Relaxed structures from a DFT study of B on Si's site at the perfect screw dislocation in Si (Fd-3m)

They can include metastable forms and reference structures, such as a clean host or a free molecule. Learned potentials proposed many of the starting structures, and made any amorphous part.

The defect in the dipole's cell (BSi575), relaxed in r2SCAN:
576
Lattice="20.3435 -18.8596 1.9249 19.8426 18.8596 -1.9245 0 0 15.3992" pbc="T T T"
Si 28.893 9.809 -0.958
Si 13.273 8.99 -0.705
Si 26.658 9.066 -0.736
Si 13.274 6.628 -0.632
Si 15.499 9.777 -0.556
Si 24.411 13.005 -0.577
Si 17.762 5.877 -0.463
Si 24.442 5.921 -0.534
Si 19.981 6.681 -0.452
Si 19.971 9.039 -0.496
Si 22.194 9.841 -0.538
Si 15.497 12.135 -0.528
Si 22.187 12.201 -0.488
Si 17.715 12.932 -0.449
Si 17.792 3.521 -0.321
Si 17.675 15.288 -0.332
Si 19.893 16.1 -0.301
Si 13.57 -0.452 0.049
Si 15.735 0.365 -0.028
Si 39.051 0.378 0.004
Si 19.845 18.452 -0.049
Si 5.594 0.44 0.079
Si 28.806 0.494 0.278
Si 24.678 -3.505 0.389
Si 13.505 -2.813 0.36
Si 5.486 2.785 0.357
Si 34.521 3.457 0.385
Si 26.909 -2.702 0.525
Si 32.307 2.629 0.507
Si 11.319 -3.704 0.643
Si 7.717 3.511 0.608
Si 11.308 -6.024 0.718
Si 7.711 5.886 0.703
Si 29.153 -6.662 0.832
Si 30.019 6.662 0.843
Si 30.024 9.022 0.919
Si 9.055 -6.691 1.042
Si 9.925 6.657 1.05
Si 9.926 9.021 0.969
Si 31.37 -5.895 1.176
Si 31.347 -3.523 1.206
Si 27.761 3.667 1.237
Si 27.768 5.989 1.166
Si 12.16 9.768 1.191
Si 25.547 9.844 1.237
Si 12.202 2.681 1.349
Si 14.404 5.854 1.34
Si 25.544 12.21 1.298
Si 6.761 -2.667 1.376
Si 16.629 6.647 1.437
Si 23.326 6.702 1.402
Si 16.621 9.004 1.385
Si 23.318 9.061 1.37
Si 18.843 9.805 1.428
Si 14.379 12.911 1.39
Si 4.541 -3.49 1.497
Si 33.577 -2.819 1.513
Si 25.573 2.786 1.526
Si 14.422 3.493 1.49
Si 21.105 5.902 1.48
Si 18.834 12.162 1.47
Si 21.053 12.965 1.46
Si 10.284 -0.55 1.603
Si 18.918 2.735 1.637
Si 21.131 3.543 1.615
Si 21.018 15.32 1.597
Si 33.469 -0.472 1.799
Si 25.51 0.428 1.84
Si 23.345 -0.385 1.916
Si 35.692 0.348 1.904
Si 2.192 0.412 1.903
Si 12.403 0.355 1.882
Si 18.992 0.383 1.905
Si 16.784 -0.429 1.955
Si 6.674 -0.341 2.026
Si 19.154 -16.129 2.178
Si 21.365 -15.31 2.199
Si 21.296 -3.54 2.206
Si 16.837 -2.784 2.188
Si 23.511 -2.727 2.25
Si 21.348 -12.954 2.332
Si 19.094 -6.701 2.339
Si 14.623 -3.589 2.291
Si 35.654 2.693 2.262
Si 4.359 3.573 2.283
Si 16.881 -12.227 2.372
Si 23.566 -12.149 2.408
Si 16.878 -9.866 2.424
Si 23.57 -9.79 2.441
Si 19.1 -9.06 2.382
Si 14.634 -5.946 2.421
Si 21.313 -5.895 2.35
Si 14.659 -13.036 2.462
Si 25.799 -6.626 2.514
Si 10.153 -2.775 2.511
Si 31.157 3.471 2.55
Si 12.416 -9.096 2.622
Si 25.789 -8.982 2.579
Si 12.418 -6.746 2.629
Si 28.054 -3.495 2.583
Si 28.037 -5.862 2.702
Si 8.812 2.868 2.655
Si 31.155 5.837 2.693
Si 28.813 0.546 2.801
Si 8.708 0.562 2.931
Si 28.895 9.823 2.898
Si 7.934 -5.871 3.033
Si 11.057 5.853 3.043
Si 32.505 -6.742 3.104
Si 28.911 2.852 3.08
Si 26.665 9.065 3.14
Si 7.944 -3.501 3.153
Si 30.267 -2.779 3.192
Si 11.059 3.485 3.183
Si 13.281 6.639 3.231
Si 26.667 6.706 3.152
Si 13.274 9.001 3.166
Si 24.442 5.926 3.325
Si 15.502 9.78 3.297
Si 22.19 9.835 3.309
Si 15.494 12.137 3.328
Si 24.407 12.995 3.262
Si 34.705 -3.593 3.437
Si 17.755 5.87 3.385
Si 19.976 6.675 3.394
Si 19.967 9.033 3.352
Si 22.184 12.194 3.36
Si 17.713 12.938 3.404
Si 36.917 -2.791 3.545
Si 3.387 -2.721 3.477
Si 15.561 2.705 3.474
Si 17.78 3.512 3.525
Si 24.462 3.57 3.452
Si 17.688 15.295 3.537
Si 22.251 2.764 3.56
Si 19.9 16.104 3.56
Si 26.779 -0.346 3.712
Si 3.239 -0.38 3.819
Si 36.872 -0.436 3.779
Si 32.501 0.347 3.849
Si 15.605 0.36 3.83
Si 22.299 0.412 3.831
Si 39.078 0.38 3.831
Si 19.829 18.456 3.828
Si 13.38 -0.458 3.93
Si 20.108 -0.403 3.858
Si 5.404 0.435 3.897
Si 22.493 -16.096 4.099
Si 18.028 -15.352 4.136
Si 17.963 -3.569 4.126
Si 20.178 -2.756 4.105
Si 30.386 -0.564 4.13
Si 24.651 -3.486 4.243
Si 13.491 -2.804 4.208
Si 5.472 2.794 4.209
Si 34.519 3.48 4.247
Si 18.008 -12.993 4.276
Si 24.688 -12.932 4.335
Si 20.228 -12.183 4.267
Si 20.225 -9.824 4.309
Si 15.759 -6.729 4.333
Si 22.446 -6.657 4.3
Si 17.978 -5.925 4.258
Si 13.541 -12.25 4.433
Si 15.76 -9.088 4.365
Si 22.447 -9.017 4.352
Si 24.67 -5.85 4.397
Si 26.871 -2.67 4.366
Si 32.299 2.67 4.387
Si 26.911 -12.148 4.507
Si 13.542 -9.895 4.5
Si 26.914 -9.792 4.52
Si 11.258 -3.529 4.457
Si 7.656 3.686 4.494
Si 11.267 -5.904 4.554
Si 7.67 6.006 4.57
Si 29.151 -6.682 4.695
Si 30.023 6.644 4.685
Si 29.142 -9.04 4.768
Si 9.93 9.03 4.824
Si 30.022 9.009 4.762
Si 9.051 -6.672 4.9
Si 9.922 6.672 4.897
Si 31.403 -6.018 5.02
Si 27.808 5.875 5.031
Si 31.409 -3.698 5.093
Si 27.819 3.5 5.127
Si 12.158 9.783 5.071
Si 25.533 9.865 5.085
Si 6.767 -2.698 5.197
Si 12.213 2.651 5.228
Si 14.403 5.843 5.198
Si 16.622 9.001 5.237
Si 23.313 9.063 5.22
Si 25.53 12.221 5.151
Si 4.543 -3.506 5.336
Si 14.43 3.476 5.349
Si 21.098 5.905 5.328
Si 16.629 6.641 5.289
Si 23.317 6.705 5.253
Si 18.845 9.805 5.279
Si 18.838 12.164 5.32
Si 14.38 12.912 5.251
Si 21.059 12.969 5.31
Si 33.596 -2.817 5.372
Si 25.587 2.778 5.379
Si 8.688 0.532 5.453
Si 18.909 2.736 5.482
Si 21.121 3.548 5.461
Si 21.028 15.327 5.452
Si 33.663 -0.458 5.687
Si 6.569 -0.373 5.731
Si 18.971 0.383 5.73
Si 25.702 0.433 5.662
Si 16.78 -0.433 5.757
Si 23.475 -0.377 5.759
Si 2.193 0.412 5.803
Si 35.828 0.355 5.764
Si 12.3 0.324 5.877
Si 19.165 -16.129 6.023
Si 21.376 -15.317 6.046
Si 16.829 -2.785 6.026
Si 14.618 -3.595 6.134
Si 21.307 -3.528 6.067
Si 23.528 -2.718 6.123
Si 35.676 2.696 6.104
Si 4.357 3.574 6.14
Si 21.355 -12.959 6.181
Si 16.885 -12.216 6.225
Si 19.103 -9.052 6.235
Si 19.1 -6.693 6.193
Si 21.321 -5.886 6.203
Si 14.663 -13.022 6.323
Si 23.574 -12.154 6.258
Si 16.882 -9.857 6.276
Si 23.57 -9.797 6.29
Si 14.633 -5.951 6.261
Si 12.41 -9.095 6.443
Si 25.796 -9.012 6.424
Si 12.41 -6.736 6.431
Si 25.795 -6.65 6.36
Si 28.022 -3.499 6.417
Si 8.82 2.757 6.362
Si 31.128 3.474 6.431
Si 10.162 -2.885 6.503
Si 28.02 -5.866 6.554
Si 31.138 5.843 6.552
Si 30.364 -0.59 6.654
Si 28.893 9.809 6.742
Si 10.265 -0.578 6.78
Si 7.918 -5.866 6.892
Si 11.041 5.851 6.887
Si 32.5 -6.723 7.01
Si 7.913 -3.5 7.031
Si 30.267 -2.893 6.962
Si 11.028 3.482 7.006
Si 26.658 6.716 6.958
Si 13.272 8.991 7.026
Si 26.658 9.066 6.964
Si 28.921 2.747 7.075
Si 13.273 6.629 7.081
Si 15.499 9.775 7.148
Si 24.411 13.005 7.123
Si 17.762 5.877 7.238
Si 24.441 5.921 7.166
Si 19.982 6.681 7.248
Si 19.972 9.039 7.205
Si 22.195 9.841 7.162
Si 15.496 12.132 7.182
Si 22.186 12.201 7.213
Si 34.702 -3.593 7.301
Si 3.406 -2.723 7.324
Si 15.58 2.708 7.333
Si 24.457 3.565 7.297
Si 17.714 12.933 7.255
Si 36.912 -2.788 7.409
Si 22.243 2.764 7.4
Si 17.792 3.521 7.379
Si 17.675 15.288 7.397
Si 19.893 16.101 7.411
Si 32.397 0.312 7.562
Si 22.295 0.41 7.634
Si 13.57 -0.453 7.748
Si 3.368 -0.378 7.679
Si 20.087 -0.404 7.684
Si 26.68 -0.385 7.71
Si 36.87 -0.437 7.681
Si 15.734 0.364 7.671
Si 39.058 0.382 7.706
Si 19.845 18.454 7.656
Si 5.593 0.44 7.779
Si 22.489 -16.093 7.961
Si 18.042 -15.343 7.982
Si 17.948 -3.564 7.972
Si 20.161 -2.755 7.951
Si 28.795 0.524 7.985
Si 18.016 -12.987 8.124
Si 20.234 -12.18 8.113
Si 17.969 -5.922 8.107
Si 24.68 -3.499 8.108
Si 13.505 -2.813 8.059
Si 5.486 2.786 8.058
Si 34.526 3.463 8.086
Si 24.692 -12.929 8.195
Si 20.229 -9.823 8.157
Si 15.754 -9.085 8.216
Si 22.45 -9.017 8.201
Si 15.75 -6.726 8.184
Si 22.448 -6.659 8.15
Si 24.672 -5.858 8.248
Si 32.31 2.638 8.209
Si 13.528 -12.236 8.287
Si 13.526 -9.871 8.348
Si 11.319 -3.704 8.342
Si 26.915 -2.703 8.278
Si 7.717 3.514 8.309
Si 26.906 -12.125 8.406
Si 26.913 -9.774 8.399
Si 11.308 -6.024 8.417
Si 7.712 5.89 8.405
Si 30.019 6.662 8.544
Si 29.147 -9.026 8.622
Si 29.153 -6.663 8.55
Si 30.024 9.022 8.619
Si 9.055 -6.691 8.741
Si 9.928 9.027 8.676
Si 9.925 6.662 8.752
Si 31.37 -5.897 8.897
Si 27.76 3.671 8.947
Si 27.768 5.992 8.87
Si 12.149 9.805 8.912
Si 25.548 9.843 8.937
Si 31.343 -3.529 9.044
Si 12.203 2.68 9.049
Si 14.406 5.85 9.046
Si 25.545 12.209 8.998
Si 6.761 -2.667 9.076
Si 16.63 6.647 9.138
Si 23.326 6.703 9.102
Si 16.622 9.005 9.088
Si 23.319 9.061 9.07
Si 18.844 9.805 9.129
Si 14.367 12.916 9.089
Si 4.541 -3.49 9.198
Si 33.579 -2.817 9.231
Si 25.573 2.785 9.227
Si 14.423 3.49 9.192
Si 21.106 5.901 9.179
Si 18.833 12.162 9.173
Si 21.052 12.965 9.161
Si 10.284 -0.55 9.303
Si 18.918 2.735 9.337
Si 21.131 3.544 9.314
Si 21.022 15.32 9.303
Si 33.47 -0.47 9.513
Si 25.512 0.425 9.542
Si 23.345 -0.385 9.616
Si 2.193 0.415 9.605
Si 12.404 0.354 9.582
Si 18.992 0.383 9.604
Si 35.693 0.35 9.608
Si 16.784 -0.43 9.654
Si 6.674 -0.34 9.726
Si 19.158 -16.125 9.879
Si 21.369 -15.307 9.9
Si 21.288 -3.54 9.908
Si 16.835 -2.785 9.887
Si 21.351 -12.951 10.033
Si 19.093 -6.701 10.038
Si 14.622 -3.59 9.99
Si 23.5 -2.727 9.957
Si 35.656 2.695 9.963
Si 4.363 3.58 9.984
Si 16.883 -12.224 10.072
Si 23.569 -12.145 10.109
Si 16.878 -9.865 10.124
Si 23.574 -9.787 10.142
Si 19.1 -9.059 10.082
Si 14.634 -5.947 10.12
Si 21.312 -5.895 10.05
Si 14.66 -13.032 10.163
Si 25.805 -6.621 10.216
Si 10.154 -2.775 10.21
Si 12.416 -9.096 10.322
Si 25.793 -8.976 10.281
Si 12.418 -6.746 10.329
Si 28.142 -3.497 10.337
Si 31.158 3.468 10.253
Si 28.042 -5.856 10.423
Si 8.812 2.869 10.354
Si 31.154 5.835 10.394
Si 28.825 0.525 10.506
Si 8.709 0.562 10.629
Si 28.895 9.823 10.599
Si 7.935 -5.871 10.733
Si 11.058 5.853 10.742
Si 28.916 2.836 10.781
Si 26.665 9.066 10.842
Si 32.476 -6.693 10.863
Si 7.945 -3.501 10.852
Si 11.06 3.486 10.883
Si 13.28 6.643 10.93
Si 26.667 6.707 10.855
Si 13.271 9.007 10.866
Si 24.443 5.926 11.025
Si 15.499 9.786 10.997
Si 22.192 9.834 11.009
Si 15.485 12.143 11.028
Si 24.408 12.995 10.961
Si 30.395 -2.883 11.14
Si 17.756 5.87 11.085
Si 19.977 6.675 11.094
Si 19.969 9.032 11.051
Si 22.185 12.193 11.059
Si 17.707 12.939 11.104
Si 34.656 -3.593 11.18
Si 3.389 -2.721 11.179
Si 15.563 2.701 11.174
Si 17.78 3.512 11.224
Si 24.462 3.57 11.152
Si 17.68 15.296 11.237
Si 36.88 -2.794 11.264
Si 22.25 2.764 11.26
Si 19.894 16.104 11.26
Si 26.782 -0.358 11.41
Si 3.24 -0.379 11.519
Si 36.862 -0.441 11.487
Si 15.606 0.357 11.53
Si 22.298 0.413 11.53
Si 39.07 0.377 11.534
Si 19.827 18.454 11.527
Si 13.381 -0.459 11.63
Si 20.108 -0.403 11.557
Si 32.496 0.343 11.563
Si 5.405 0.436 11.597
Si 22.495 -16.093 11.8
Si 18.029 -15.351 11.837
Si 17.958 -3.569 11.826
Si 20.171 -2.756 11.805
Si 30.393 -0.587 11.844
Si 24.654 -3.488 11.938
Si 13.491 -2.805 11.908
Si 5.473 2.796 11.909
Si 34.518 3.479 11.948
Si 18.009 -12.993 11.976
Si 24.696 -12.923 12.035
Si 20.228 -12.183 11.967
Si 20.225 -9.824 12.009
Si 15.758 -6.729 12.033
Si 22.445 -6.658 11.999
Si 17.977 -5.926 11.958
Si 13.541 -12.25 12.134
Si 15.759 -9.088 12.065
Si 22.447 -9.017 12.051
Si 24.667 -5.85 12.096
Si 26.878 -2.682 12.066
Si 32.303 2.666 12.087
Si 26.919 -12.131 12.208
Si 13.541 -9.895 12.2
Si 26.932 -9.77 12.221
Si 11.259 -3.529 12.157
Si 7.657 3.689 12.193
Si 11.267 -5.905 12.254
Si 7.673 6.01 12.268
Si 29.207 -6.632 12.398
Si 30.023 6.642 12.385
Si 29.163 -8.999 12.469
Si 9.934 9.038 12.517
Si 30.022 9.007 12.462
Si 9.051 -6.672 12.6
Si 9.923 6.678 12.594
Si 31.403 -5.736 12.726
Si 27.81 5.869 12.731
B 31.418 -3.699 12.808
Si 27.824 3.49 12.827
Si 12.15 9.821 12.751
Si 25.533 9.867 12.785
Si 6.77 -2.698 12.896
Si 12.213 2.65 12.926
Si 14.406 5.838 12.891
Si 16.622 9.002 12.933
Si 23.313 9.063 12.92
Si 25.531 12.222 12.851
Si 4.548 -3.506 13.035
Si 33.35 -2.922 13.047
Si 14.431 3.473 13.046
Si 21.098 5.905 13.028
Si 16.629 6.642 12.987
Si 23.317 6.704 12.953
Si 18.846 9.804 12.977
Si 18.838 12.163 13.016
Si 14.367 12.921 12.951
Si 21.059 12.968 13.008
Si 25.588 2.777 13.077
Si 21.033 15.326 13.146
Si 8.689 0.533 13.151
Si 18.909 2.736 13.182
Si 21.121 3.549 13.161
Si 33.625 -0.544 13.383
Si 6.57 -0.373 13.43
Si 18.972 0.383 13.43
Si 25.702 0.432 13.355
Si 16.781 -0.434 13.457
Si 23.475 -0.378 13.457
Si 35.785 0.317 13.464
Si 2.192 0.411 13.503
Si 12.3 0.324 13.577
Si 19.161 -16.132 13.725
Si 21.373 -15.318 13.746
Si 16.828 -2.786 13.727
Si 14.617 -3.595 13.834
Si 21.303 -3.53 13.763
Si 23.522 -2.721 13.813
Si 35.659 2.668 13.803
Si 4.356 3.574 13.839
Si 21.355 -12.961 13.88
Si 16.884 -12.217 13.925
Si 19.102 -9.052 13.934
Si 19.098 -6.694 13.893
Si 21.319 -5.887 13.902
Si 14.664 -13.023 14.024
Si 23.573 -12.155 13.957
Si 16.881 -9.858 13.977
Si 23.571 -9.798 13.989
Si 14.633 -5.952 13.961
Si 12.409 -9.095 14.144
Si 25.797 -9.011 14.122
Si 12.41 -6.737 14.131
Si 25.796 -6.651 14.057
Si 28.069 -3.495 14.089
Si 8.821 2.757 14.06
Si 31.13 3.468 14.129
Si 28.017 -5.86 14.238
Si 10.164 -2.884 14.203
Si 30.374 -0.633 14.345
Si 31.138 5.839 14.252
Si 30.392 -2.977 14.421
Si 10.265 -0.578 14.48
Si 7.918 -5.866 14.591
Si 11.041 5.852 14.582
Si 32.479 -6.674 14.656
Si 7.915 -3.5 14.731
Si 11.028 3.483 14.703
Si 26.659 6.715 14.655
Si 28.928 2.726 14.772
Si 34.645 -3.585 14.944
Si 3.409 -2.723 15.021
Si 15.58 2.708 15.032
Si 24.457 3.564 14.995
Si 36.872 -2.793 15.089
Si 22.243 2.763 15.1
Si 32.389 0.302 15.249
Si 22.296 0.409 15.332
Si 3.369 -0.379 15.377
Si 20.088 -0.404 15.383
Si 26.675 -0.38 15.405
Si 36.863 -0.444 15.374
Si 20.163 -2.755 15.65
Si 22.488 -16.094 15.66
Si 18.026 -15.359 15.681
Si 17.949 -3.564 15.673
Si 18.009 -12.999 15.823
Si 20.228 -12.187 15.812
Si 22.445 -6.663 15.849
Si 17.969 -5.922 15.807
Si 24.691 -12.93 15.894
Si 20.226 -9.828 15.856
Si 15.754 -9.086 15.916
Si 22.447 -9.022 15.898
Si 15.749 -6.727 15.884
Si 24.669 -5.863 15.942
Si 13.527 -12.238 15.987
Si 13.526 -9.872 16.048
Si 26.906 -12.126 16.104
Si 26.913 -9.775 16.096
Si 29.147 -9.026 16.316
